Relaxed structures from a DFT study of these cases:
- the reaction In(CH3)* + 2 F* → In vacancy + InF2(CH3)(g) at a top In atom (originally bonded to 6 F) on InF3(01-12)
- the reaction In* + 3 F* → In vacancy + InF3(g) at a top In atom (originally bonded to 6 F) on InF3(01-12)
- the reaction In* + F* + CH4(g) → In(CH3)* + HF(g) at a top In atom (originally bonded to 6 F) on InF3(01-12)
- the vacancy left by removing a top In atom (originally bonded to 6 F) and 3 F on InF3(01-12)
- the reaction In* + 3 F* + CH4(g) → In vacancy + InF2(CH3)(g) + HF(g) at a top In atom (originally bonded to 6 F) on InF3(01-12)
- a top In atom (originally bonded to 6 F) carrying 1 CH3 (the surface has 1 F fewer) on InF3(01-12)
- gaseous InF2(CH3)
- the etch reaction InF3(s) + CH4(g) → InF2(CH3)(g) + HF(g) of bulk InF3 (R-3c)

They can include metastable forms and reference structures, such as a clean host or a free molecule. Learned potentials proposed many of the starting structures, and made any amorphous part.

A slab (CF71H3In24), relaxed in r2SCAN+rVV10 with the first 24 atoms held:
99
Lattice="11.4597 0 0 5.7299 10.2496 0 0 0 30" pbc="T T F"
F 4.925 1.24 6.003
F 10.655 1.24 6.003
F 7.801 6.435 6
F 13.531 6.436 6
F 10.554 8.828 6.565
F 16.284 8.828 6.565
F 7.689 9.105 6.56
F 13.419 9.105 6.56
F 5.389 3.709 6.727
F 11.118 3.709 6.727
F 2.524 3.971 6.723
F 8.254 3.971 6.723
In 0.406 0.037 7.272
In 6.136 0.037 7.272
F 1.966 1.437 7.312
F 7.696 1.437 7.312
In 3.796 2.465 7.317
In 9.526 2.465 7.317
In 6.662 5.218 7.319
In 12.392 5.218 7.319
F 4.825 6.239 7.313
F 10.555 6.239 7.314
In 9 7.645 7.278
In 14.73 7.645 7.277
F 4.716 0.985 8.476
F 10.473 1.014 8.492
F 7.542 6.747 8.454
F 13.292 6.717 8.459
F 9.618 8.437 9.093
F 15.377 8.357 9.124
F 12.463 9.564 9.126
F 3.717 3.327 9.206
F 9.427 3.324 9.2
F 6.601 4.325 9.193
F 12.374 4.275 9.172
F 6.764 9.635 9.175
F 11.562 6.716 10.427
F 3.005 0.847 10.643
F 8.725 0.83 10.626
F 8.757 5.897 10.558
F 14.52 5.885 10.6
F 5.86 6.775 10.563
F 5.952 1.729 10.676
F 11.687 1.717 10.82
In 9.797 7.617 10.984
In 4.092 2.545 11.106
In 9.81 2.531 11.095
In 6.93 5.093 11.12
In 12.673 5.084 11.083
In 15.511 7.634 11.092
In 12.647 10.207 11.11
In 6.961 10.2 11.214
F 13.618 8.407 11.403
F 10.81 4.29 11.509
F 5.096 4.281 11.599
F 8.018 8.46 11.601
F 10.878 9.258 11.645
F 16.598 9.319 11.613
F 2.325 3.448 11.706
F 8.037 3.439 11.659
F 10.168 6.733 12.847
F 4.354 1.792 13.025
F 7.282 5.905 13.03
F 12.947 5.896 13.003
F 4.352 6.777 12.977
F 7.044 0.614 13.084
F 9.888 1.865 13.077
F 1.545 0.537 13.203
F 11.972 3.496 13.682
F 14.712 9.109 13.653
F 6.397 3.489 13.766
F 9.31 9.2 14.181
F 6.024 8.733 14.512
F 3.489 4.06 14.667
In 10.264 7.526 14.704
In 13.053 4.869 14.822
In 15.753 7.708 14.835
In 4.915 2.522 14.889
In 10.523 2.623 14.913
In 7.2 5.05 14.917
F 12.012 8.619 14.948
In 13.457 10.17 14.924
F 9.093 4.143 14.959
In 7.58 10.118 15.18
F 11.387 6.035 15.457
F 14.198 6.46 15.497
F 8.52 6.655 15.459
F 11.569 1.031 15.585
F 3.264 1.54 15.591
F 8.852 1.53 15.583
F 5.651 6.292 15.554
F 6.107 0.991 15.661
F 11.956 3.658 16.162
F 6.091 3.771 16.198
F 14.722 9.01 16.165
C 7.962 9.287 17.12
H 7.494 8.311 17.219
H 9.037 9.211 17.295
H 7.546 9.981 17.849

A slab (CF71H3In24), relaxed in r2SCAN+rVV10 with the first 24 atoms held:
99
Lattice="11.4597 0 0 5.7299 10.2496 0 0 0 30" pbc="T T F"
F 4.925 1.24 6.003
F 10.655 1.24 6.003
F 7.801 6.435 6
F 13.531 6.436 6
F 10.554 8.828 6.565
F 16.284 8.828 6.565
F 7.689 9.105 6.56
F 13.419 9.105 6.56
F 5.389 3.709 6.727
F 11.118 3.709 6.727
F 2.524 3.971 6.723
F 8.254 3.971 6.723
In 0.406 0.037 7.272
In 6.136 0.037 7.272
F 1.966 1.437 7.312
F 7.696 1.437 7.312
In 3.796 2.465 7.317
In 9.526 2.465 7.317
In 6.662 5.218 7.319
In 12.392 5.218 7.319
F 4.825 6.239 7.313
F 10.555 6.239 7.314
In 9 7.645 7.278
In 14.73 7.645 7.277
F 13.257 6.754 8.446
F 4.682 0.949 8.467
F 10.568 1.077 8.525
F 7.544 6.736 8.451
F 15.381 8.348 9.142
F 9.581 8.387 9.146
F 6.767 9.489 9.085
F 12.473 9.58 9.123
F 3.697 3.27 9.232
F 9.407 3.354 9.17
F 12.399 4.313 9.187
F 6.594 4.355 9.206
F 8.716 0.874 10.504
F 11.576 6.788 10.549
F 14.508 5.904 10.573
F 8.743 5.987 10.629
F 5.871 6.84 10.573
F 2.932 0.876 10.742
F 5.918 1.764 10.68
F 11.7 1.707 10.897
In 6.901 10.15 11.017
In 6.928 0.005 11.096
In 9.781 2.561 11.06
In 6.918 5.135 11.135
In 12.665 5.113 11.122
In 15.494 7.627 11.133
In 9.804 7.677 11.108
In 4.083 2.576 11.175
F 10.762 4.338 11.366
F 13.642 8.47 11.433
F 8.003 3.446 11.628
F 5.06 4.343 11.57
F 10.836 9.405 11.591
F 16.604 9.351 11.633
F 2.292 3.453 11.726
F 7.981 8.558 11.653
F 7.204 0.651 13.039
F 9.894 1.808 12.976
F 7.324 5.862 13.039
F 13.087 5.964 12.982
F 4.468 6.827 12.996
F 4.29 1.79 13.088
F 10.121 7.042 13.055
F 11.79 3.789 13.574
F 6.29 3.492 13.738
F 14.864 9.085 13.687
F 8.732 9.25 14.259
F 0.804 1.148 14.561
F 11.917 8.777 14.724
In 10.695 2.479 14.781
F 3.284 3.873 14.754
In 12.962 4.968 14.832
F 9.067 3.835 14.909
In 7.27 4.926 14.912
In 4.361 7.665 14.923
In 13.525 10.121 14.894
In 4.904 2.522 14.965
In 10.089 7.77 14.999
F 6.05 8.772 15.124
F 5.631 6.122 15.439
F 11.382 6.188 15.457
F 14.267 6.392 15.523
F 8.503 6.456 15.518
F 6.345 1.122 15.612
F 9.299 1.19 15.584
F 3.541 1.356 15.899
In 7.719 10.06 15.904
F 11.966 3.559 16.087
F 6.127 3.719 16.231
F 14.6 8.871 16.198
F 9.457 8.772 16.652
H 11.434 0.011 17.669
C 1.026 0.28 17.743
H 1.135 1.35 17.912
H 7.232 9.976 18.549

A slab (CF71H3In24), relaxed in r2SCAN+rVV10 with the first 24 atoms held:
99
Lattice="11.4597 0 0 5.7299 10.2496 0 0 0 30" pbc="T T F"
F 4.925 1.24 6.003
F 10.655 1.24 6.003
F 7.801 6.435 6
F 13.531 6.436 6
F 10.554 8.828 6.565
F 16.284 8.828 6.565
F 7.689 9.105 6.56
F 13.419 9.105 6.56
F 5.389 3.709 6.727
F 11.118 3.709 6.727
F 2.524 3.971 6.723
F 8.254 3.971 6.723
In 0.406 0.037 7.272
In 6.136 0.037 7.272
F 1.966 1.437 7.312
F 7.696 1.437 7.312
In 3.796 2.465 7.317
In 9.526 2.465 7.317
In 6.662 5.218 7.319
In 12.392 5.218 7.319
F 4.825 6.239 7.313
F 10.555 6.239 7.314
In 9 7.645 7.278
In 14.73 7.645 7.277
F 4.714 1.013 8.486
F 10.496 1.04 8.496
F 7.565 6.701 8.47
F 13.298 6.705 8.469
F 15.4 8.343 9.115
F 9.633 8.37 9.11
F 12.479 9.623 9.146
F 9.389 3.33 9.21
F 3.772 3.438 9.153
F 6.588 4.259 9.168
F 12.381 4.262 9.167
F 6.767 9.623 9.16
F 2.973 0.914 10.528
F 5.837 6.704 10.5
F 11.612 6.728 10.519
F 8.739 0.852 10.618
F 6.037 1.759 10.619
F 8.811 5.895 10.582
F 14.574 5.858 10.611
F 11.692 1.732 10.825
In 4.159 2.546 10.971
In 6.971 5.076 11.034
In 9.81 2.547 11.103
In 12.717 5.052 11.074
In 9.84 7.627 11.051
In 15.54 7.631 11.091
In 6.986 10.221 11.192
In 12.679 10.221 11.188
F 13.677 8.431 11.378
F 10.837 4.293 11.51
F 10.811 9.396 11.511
F 8.023 8.472 11.563
F 16.644 9.302 11.584
F 2.409 3.422 11.665
F 8.061 3.489 11.772
F 5.253 4.144 11.761
F 4.421 1.664 12.846
F 7.232 5.969 12.923
F 12.984 5.814 12.989
F 4.387 6.767 12.976
F 10.062 6.903 12.99
F 7.149 0.78 13.101
F 9.886 1.863 13.056
F 1.594 0.48 13.195
F 11.961 3.407 13.696
F 12.313 8.565 13.695
F 14.894 9.214 13.712
F 9.503 9.446 14.31
F 6.177 8.523 14.441
F 3.451 3.971 14.526
In 4.748 2.374 14.698
F 6.297 3.769 14.778
In 13.019 4.811 14.814
In 7.495 5.473 14.849
In 4.342 7.687 14.837
In 10.677 7.845 14.752
In 10.466 2.541 14.919
In 13.344 10.001 14.938
F 9.1 4.18 15.002
In 7.581 10.03 15.177
F 11.492 6.093 15.409
F 11.531 0.926 15.513
F 8.805 1.412 15.539
F 14.31 6.329 15.453
F 8.792 6.938 15.454
F 6.091 1.145 15.567
F 3.119 1.577 15.594
F 5.786 6.278 15.681
F 11.866 8.887 16.121
F 11.864 3.626 16.156
F 14.733 8.885 16.174
C 7.832 9.31 17.178
H 7.28 8.385 17.323
H 8.889 9.149 17.386
H 7.446 10.083 17.841
